Relaxed surfaces of AgMn2InTe4 (I-42m)

Miller indices refer to the conventional cell with roughly a = 6.5 Å, c = 12.8 Å. A slab's termination, or an adsorbate's site, needn't be the most stable one. Unless it was free, the lattice is the bulk crystal's, which may come from another functional.

A (110) slab (3 Ag, 3 In, 6 Mn and 12 Te atoms), relaxed in r2SCAN+rVV10 with the first 8 atoms held:
24
Lattice="7.7386 0 0 -2.4729 7.3329 0 0 0 25.698" pbc="T T F"
Mn 3.869 0 11.727
Te 3.962 2.712 11.714
Mn -1.236 3.666 11.727
Te -1.144 6.378 11.741
Ag 0 0 13.984
Te -0.021 2.777 13.984
In 2.633 3.666 13.984
Te 2.628 6.465 13.984
Te 3.924 2.738 6.737
Te -1.257 6.459 7.189
Mn 3.465 0.462 7.982
Mn 5.933 3.9 7.982
Ag 2.957 3.435 9.196
In 7.678 0.044 9.484
Te 0.131 2.837 9.537
Te 2.619 6.303 9.537
Te 4.005 2.681 16.211
Te -1.105 6.351 16.203
Mn -1.177 3.634 16.313
Mn 1.447 7.287 16.314
Ag 2.176 3.994 17.752
In 7.316 0.305 17.852
Te -0.127 2.879 18.68
Te 2.5 6.532 18.679

A (102) slab (5 Ag, 5 In, 10 Mn and 20 Te atoms), relaxed in r2SCAN+rVV10:
40
Lattice="6.3835 0 0 0 17.9177 0 0 0 23.4637" pbc="T T F"
Te 4.868 2.098 6.806
Te 4.624 15.693 7.004
Te 4.798 10.973 7.097
Te 4.728 6.564 7.231
Ag 5.815 13.417 7.88
In 6.01 4.239 8.001
Mn 5.853 17.79 7.974
Mn 5.896 8.807 8.165
Ag 3.646 2.036 9.288
In 3.304 11.174 9.398
Te 1.705 13.452 9.429
Mn 3.422 15.581 9.358
Te 1.788 17.8 9.382
Mn 3.261 6.547 9.52
Te 1.769 8.791 9.564
Te 1.801 4.25 9.684
Mn 0.131 13.357 11.609
Te 4.886 6.474 11.706
Ag 0.007 8.819 11.739
Te 4.918 15.559 11.686
In 0.293 17.778 11.731
Te 4.918 2.079 11.776
Te 4.886 11.165 11.757
Mn 0.131 4.282 11.85
Te 1.801 13.388 13.776
Te 1.773 8.847 13.906
Mn 3.262 11.093 13.943
Te 1.704 4.185 14.031
Mn 3.422 2.056 14.104
In 3.305 6.461 14.066
Te 1.788 17.755 14.08
Ag 3.646 15.601 14.174
Mn 5.892 8.831 15.289
In 6.011 13.399 15.461
Mn 5.853 17.766 15.489
Ag 5.816 4.22 15.582
Te 4.73 11.074 16.231
Te 4.801 6.665 16.364
Te 4.624 1.945 16.458
Te 4.868 15.54 16.656

A (110) slab (3 Ag, 3 In, 6 Mn and 12 Te atoms), relaxed in r2SCAN+rVV10:
24
Lattice="7.7386 0 0 -2.4729 7.3329 0 0 0 27.9684" pbc="T T F"
Te -1.429 6.095 7
Mn -0.085 5.158 9.018
In 5.094 7.024 9.202
Te 2.326 6.575 9.301
Te -0.031 2.522 9.506
Ag 2.258 3.962 10.129
Te -1.239 6.184 11.613
Te 4.015 2.597 11.707
Mn -1.14 3.468 11.736
Mn 1.321 7.21 11.718
Te 0.057 2.554 13.979
In 2.687 3.52 13.98
Te 2.55 6.324 13.98
Ag 5.206 7.11 13.981
Mn -1.141 3.471 16.221
Mn 1.322 7.21 16.242
Te 4.015 2.598 16.253
Te -1.238 6.186 16.35
Ag 2.258 3.963 17.829
Te -0.032 2.526 18.452
Te 2.328 6.575 18.659
In 5.095 7.028 18.761
Mn -0.085 5.159 18.943
Te -1.429 6.096 20.962

A (001) slab (2 Ag, 2 In, 4 Mn and 8 Te atoms), relaxed in r2SCAN+rVV10:
16
Lattice="6.3835 0 0 0 6.3835 0 0 0 26.9716" pbc="T T F"
Te 4.758 1.555 8.636
Te 1.626 4.828 8.636
Mn 0 3.192 9.962
In 3.192 3.192 10.171
Ag 0 0 10.26
Te 1.538 1.666 11.988
Te 4.846 4.717 11.988
Mn 3.192 0 13.374
Mn 0 3.192 13.597
Te 4.729 1.526 14.983
Te 1.654 4.858 14.983
Ag 3.192 3.192 16.711
In 0 0 16.799
Mn 3.192 0 17.009
Te 1.566 1.636 18.335
Te 4.818 4.747 18.335

A (110) slab (5 Ag, 5 In, 10 Mn and 20 Te atoms), relaxed in r2SCAN+rVV10 with the first 16 atoms held:
40
Lattice="7.7386 0 0 -2.4729 7.3329 0 0 0 34.7257" pbc="T T F"
Ag 0 0 13.984
Te -0.021 2.777 13.984
In 2.633 3.666 13.984
Te 2.628 6.465 13.984
Mn 3.869 0 16.241
Mn -1.236 3.666 16.241
Te -1.144 6.378 16.228
Te 3.962 2.712 16.255
In 0 0 18.498
Te -0.005 2.799 18.498
Ag 2.633 3.666 18.498
Te 2.612 6.443 18.498
Te 3.962 2.712 20.742
Mn 3.869 0 20.755
Mn -1.236 3.666 20.755
Te -1.144 6.378 20.768
Te 3.911 2.751 6.721
Te -1.28 6.479 7.168
Mn 3.443 0.477 7.968
Mn 5.917 3.92 7.967
Ag 2.938 3.451 9.179
In 7.65 0.066 9.458
Te 0.115 2.857 9.524
Te 2.596 6.314 9.524
Te 3.971 2.706 11.684
Mn -1.221 3.689 11.734
Te -1.182 6.405 11.721
Mn 1.378 7.312 11.735
Ag 7.704 0.025 22.987
Te -0.035 2.807 23.036
In 2.636 3.664 23.005
Te 2.595 6.469 23.036
Te -1.143 6.379 25.222
Te 3.98 2.699 25.261
Mn -1.207 3.661 25.361
Mn 1.412 7.307 25.361
Ag 2.149 4.014 26.797
In 7.285 0.326 26.884
Te -0.154 2.897 27.723
Te 2.472 6.553 27.723

A (102) slab (8 Ag, 8 In, 16 Mn and 32 Te atoms), relaxed in r2SCAN+rVV10 with the first 20 atoms held:
64
Lattice="6.3835 0 0 0 17.9177 0 0 0 30.1821" pbc="T T F"
Te 4.778 2.154 11.772
Te 4.797 11.099 11.785
Te 1.586 4.254 13.932
Te 1.605 13.227 13.918
Mn 3.192 2.067 13.971
In 3.192 6.546 13.971
Te 1.586 8.838 14.011
Mn 3.192 11.026 13.971
Ag 3.192 15.505 13.971
Te 1.605 17.784 14.024
Te 4.797 1.994 16.158
Ag 0 4.272 16.211
Mn 0 8.752 16.211
Te 4.778 10.939 16.171
In 0 13.231 16.211
Mn 0 17.71 16.211
Te 4.797 6.551 16.264
Te 4.778 15.523 16.25
Te 1.605 8.678 18.397
Te 1.586 17.623 18.411
Te 4.719 2.105 6.816
Te 4.483 15.688 6.992
Te 4.709 11.029 7.131
Te 4.633 6.616 7.196
In 5.885 4.273 7.939
Ag 5.739 13.471 7.94
Mn 5.717 17.784 7.957
Mn 5.772 8.85 8.211
Ag 3.483 2.018 9.288
Mn 3.27 15.592 9.342
In 3.223 11.222 9.437
Te 1.619 17.806 9.42
Mn 3.154 6.561 9.473
Te 1.7 8.818 9.521
Te 1.679 4.272 9.621
Te 1.571 13.46 9.566
Te 4.79 6.528 11.655
Ag 0.001 8.821 11.703
Mn 6.354 13.332 11.746
Te 4.75 15.531 11.665
In 0.039 17.774 11.725
Mn 0.002 4.336 11.765
Mn 3.162 6.446 18.436
Mn 3.194 15.442 18.418
In 3.231 2.003 18.458
Te 1.559 4.247 18.517
Ag 3.192 10.958 18.478
Te 1.597 13.25 18.529
Te 4.763 6.32 20.615
Te 4.871 15.506 20.562
In 0.03 8.558 20.745
Te 4.892 10.962 20.661
Mn 6.346 13.217 20.711
Te 4.813 1.972 20.762
Mn 0.078 4.188 20.838
Ag 0.292 17.757 20.894
Mn 2.579 10.932 21.968
Mn 2.528 1.998 22.226
Ag 2.547 6.319 22.241
In 2.691 15.51 22.241
Te 1.443 13.167 22.988
Te 1.513 8.758 23.052
Te 1.296 4.097 23.186
Te 1.527 17.677 23.367
